Relaxed structures from a DFT study of the reaction SiCl2(g) + H* → SiHCl2* (insertion in a surface bond) at a surface Si atom on H-covered 4H-SiC(11-20)

They can include metastable forms and reference structures, such as a clean host or a free molecule. Learned potentials proposed many of the starting structures, and made any amorphous part.

A slab (C40Cl2H32Si41), relaxed in r2SCAN+rVV10 with the first 32 atoms held:
115
Lattice="10.6518 0 0 0 10.0684 0 0 0 25" pbc="T T F"
H 0.185 2.021 6
H 5.511 2.021 6
H 3.736 4.538 6
H 9.062 4.538 6
H 1.59 7.055 6
H 6.916 7.055 6
H 3.365 9.572 6
H 8.691 9.572 6
H 3.172 2.25 6.335
H 8.498 2.25 6.335
H 1.397 4.767 6.335
H 6.723 4.767 6.335
H 3.929 7.284 6.335
H 9.255 7.284 6.335
H 0.379 9.801 6.335
H 5.704 9.801 6.335
Si 2.663 0 7.217
Si 7.989 0 7.217
C 2.663 1.89 7.217
C 7.989 1.89 7.217
Si 0.888 2.517 7.217
Si 6.213 2.517 7.217
C 0.888 4.407 7.217
C 6.213 4.407 7.217
Si 4.438 5.034 7.217
Si 9.764 5.034 7.217
C 4.438 6.924 7.217
C 9.764 6.924 7.217
Si 0.888 7.551 7.217
Si 6.213 7.551 7.217
C 0.888 9.441 7.217
C 6.213 9.441 7.217
Si 5.317 0.004 8.739
Si 10.643 0.004 8.739
C -0.001 1.895 8.743
C 5.325 1.895 8.742
Si 3.555 2.519 8.738
Si 8.881 2.521 8.74
C 3.553 4.401 8.744
C 8.881 4.402 8.745
Si 1.783 5.039 8.739
Si 7.112 5.038 8.737
C 1.776 6.929 8.743
C 7.102 6.929 8.743
Si 3.546 7.556 8.738
Si 8.873 7.556 8.739
C 3.546 9.436 8.745
C 8.872 9.436 8.745
Si 2.657 0.002 10.279
Si 7.984 0.003 10.28
C 2.663 1.895 10.273
C 7.99 1.896 10.276
Si 0.889 2.519 10.28
Si 6.217 2.518 10.278
C 0.892 4.406 10.276
C 6.218 4.406 10.273
Si 4.446 5.039 10.27
Si 9.769 5.037 10.28
C 4.437 6.93 10.275
C 9.763 6.93 10.275
Si 0.884 7.555 10.278
Si 6.212 7.555 10.278
C 0.883 9.441 10.275
C 6.209 9.441 10.274
Si 5.319 0.003 11.812
Si 10.644 0.005 11.813
C 5.324 1.892 11.813
C 10.649 1.894 11.816
Si 3.555 2.515 11.809
Si 8.881 2.522 11.814
C 3.549 4.401 11.811
C 8.879 4.404 11.818
Si 1.777 5.04 11.813
Si 7.113 5.039 11.806
C 1.778 6.927 11.814
C 7.103 6.927 11.814
Si 3.543 7.561 11.809
Si 8.873 7.559 11.812
C 3.549 9.439 11.817
C 8.874 9.44 11.817
Si 2.657 0.016 13.344
Si 7.983 0.016 13.344
C 2.647 1.888 13.314
C 7.97 1.888 13.322
Si 0.895 2.524 13.343
Si 6.216 2.517 13.342
C 0.865 4.389 13.317
C 6.192 4.383 13.313
Si 4.476 5.065 13.279
Si 9.769 5.05 13.346
C 4.458 6.921 13.321
C 9.782 6.922 13.32
Si 0.882 7.561 13.339
Si 6.217 7.563 13.342
C 0.911 9.423 13.314
C 6.237 9.423 13.315
H 3.15 2.248 14.219
H 8.474 2.258 14.223
H 1.365 4.741 14.231
H 6.694 4.741 14.22
H 3.948 7.272 14.227
H 9.277 7.292 14.22
H 0.399 9.768 14.222
H 5.724 9.768 14.223
H 0.202 2.052 14.576
H 5.517 2.056 14.575
H 3.727 4.62 14.572
H 9.079 4.584 14.582
H 1.577 7.088 14.571
H 6.906 7.088 14.574
H 3.346 9.618 14.58
H 8.671 9.617 14.581
Si 3.46 4.985 16.41
Cl 2.983 2.956 16.776
Cl 5.543 4.989 16.78

A slab (C40Cl2H32Si41), relaxed in r2SCAN+rVV10 with the first 32 atoms held:
115
Lattice="10.6518 0 0 0 10.0684 0 0 0 25" pbc="T T F"
H 0.185 2.021 6
H 5.511 2.021 6
H 3.736 4.538 6
H 9.062 4.538 6
H 1.59 7.055 6
H 6.916 7.055 6
H 3.365 9.572 6
H 8.691 9.572 6
H 3.172 2.25 6.335
H 8.498 2.25 6.335
H 1.397 4.767 6.335
H 6.723 4.767 6.335
H 3.929 7.284 6.335
H 9.255 7.284 6.335
H 0.379 9.801 6.335
H 5.704 9.801 6.335
Si 2.663 0 7.217
Si 7.989 0 7.217
C 2.663 1.89 7.217
C 7.989 1.89 7.217
Si 0.888 2.517 7.217
Si 6.213 2.517 7.217
C 0.888 4.407 7.217
C 6.213 4.407 7.217
Si 4.438 5.034 7.217
Si 9.764 5.034 7.217
C 4.438 6.924 7.217
C 9.764 6.924 7.217
Si 0.888 7.551 7.217
Si 6.213 7.551 7.217
C 0.888 9.441 7.217
C 6.213 9.441 7.217
Si 5.317 0.004 8.739
Si 10.643 0.004 8.739
C -0.001 1.895 8.743
C 5.325 1.895 8.742
Si 3.554 2.519 8.739
Si 8.881 2.521 8.739
C 3.554 4.401 8.745
C 8.881 4.402 8.745
Si 1.783 5.039 8.739
Si 7.112 5.038 8.737
C 1.776 6.929 8.742
C 7.102 6.929 8.743
Si 3.546 7.556 8.738
Si 8.873 7.556 8.739
C 3.546 9.436 8.745
C 8.872 9.436 8.745
Si 2.657 0.002 10.279
Si 7.985 0.003 10.28
C 2.663 1.895 10.275
C 7.99 1.895 10.276
Si 0.889 2.519 10.28
Si 6.217 2.518 10.277
C 0.893 4.406 10.274
C 6.219 4.406 10.274
Si 4.446 5.039 10.272
Si 9.77 5.037 10.279
C 4.437 6.929 10.273
C 9.763 6.929 10.275
Si 0.884 7.554 10.278
Si 6.212 7.555 10.278
C 0.882 9.441 10.275
C 6.209 9.44 10.275
Si 5.319 0.002 11.812
Si 10.645 0.004 11.814
C 5.323 1.892 11.812
C 10.65 1.893 11.815
Si 3.554 2.515 11.812
Si 8.882 2.522 11.812
C 3.549 4.4 11.815
C 8.881 4.404 11.817
Si 1.776 5.04 11.812
Si 7.116 5.039 11.806
C 1.777 6.927 11.813
C 7.104 6.927 11.815
Si 3.541 7.561 11.805
Si 8.874 7.558 11.813
C 3.548 9.44 11.817
C 8.874 9.44 11.817
Si 2.657 0.013 13.346
Si 7.984 0.015 13.344
C 2.645 1.887 13.32
C 7.97 1.888 13.321
Si 0.891 2.525 13.344
Si 6.218 2.519 13.336
C 0.865 4.388 13.313
C 6.193 4.386 13.313
Si 9.772 5.049 13.346
Si 4.475 5.07 13.283
C 4.455 6.923 13.313
C 9.782 6.922 13.32
Si 0.884 7.558 13.341
Si 6.212 7.562 13.341
C 0.912 9.421 13.315
C 6.237 9.423 13.316
H 3.144 2.25 14.227
H 8.475 2.258 14.221
H 1.371 4.732 14.227
H 6.7 4.74 14.22
H 3.951 7.275 14.222
H 9.279 7.291 14.221
H 0.401 9.766 14.224
H 5.724 9.766 14.224
H 0.191 2.05 14.57
H 5.515 2.055 14.569
H 3.809 4.586 14.601
H 9.082 4.581 14.581
H 1.579 7.084 14.572
H 6.895 7.083 14.578
H 3.348 9.614 14.581
H 8.671 9.618 14.582
Si 4.119 4.412 16.499
Cl 2.14 3.679 16.698
Cl 3.808 6.478 16.816
